Relaxed structures from a DFT study of the gas-phase reaction CH3CH2OH + Si(NH2)4 → NH3 + Si(NH2)3(OCH2CH3); second reactant: a molecular model of an amino group, surface modeled: silicon nitride

They can include metastable forms and fragments. Learned potentials proposed many of the starting structures.

The reactants' complex (2 C, 14 H, 4 N, 1 O and 1 Si atoms, singlet), relaxed in ωB97X-D3(BJ):
22
pbc="F F F"
C -1.874 -1.335 -1.81
H -1.72 -2.383 -2.115
H -2.783 -0.958 -2.303
H -2.052 -1.317 -0.721
C -0.669 -0.477 -2.179
H 0.247 -0.886 -1.708
H -0.506 -0.504 -3.269
O -0.841 0.888 -1.833
H -0.982 0.931 -0.867
N 1.714 1.261 0.02
H 1.258 1.403 -0.871
H 2.714 1.183 -0.066
Si 0.876 0.459 1.277
N -0.737 1.094 1.107
H -1.452 0.688 1.695
H -0.827 2.102 1.107
N 0.591 -1.238 1.316
H -0.06 -1.659 0.671
H 1.356 -1.862 1.518
N 1.834 0.732 2.672
H 2.278 1.623 2.822
H 1.636 0.254 3.536
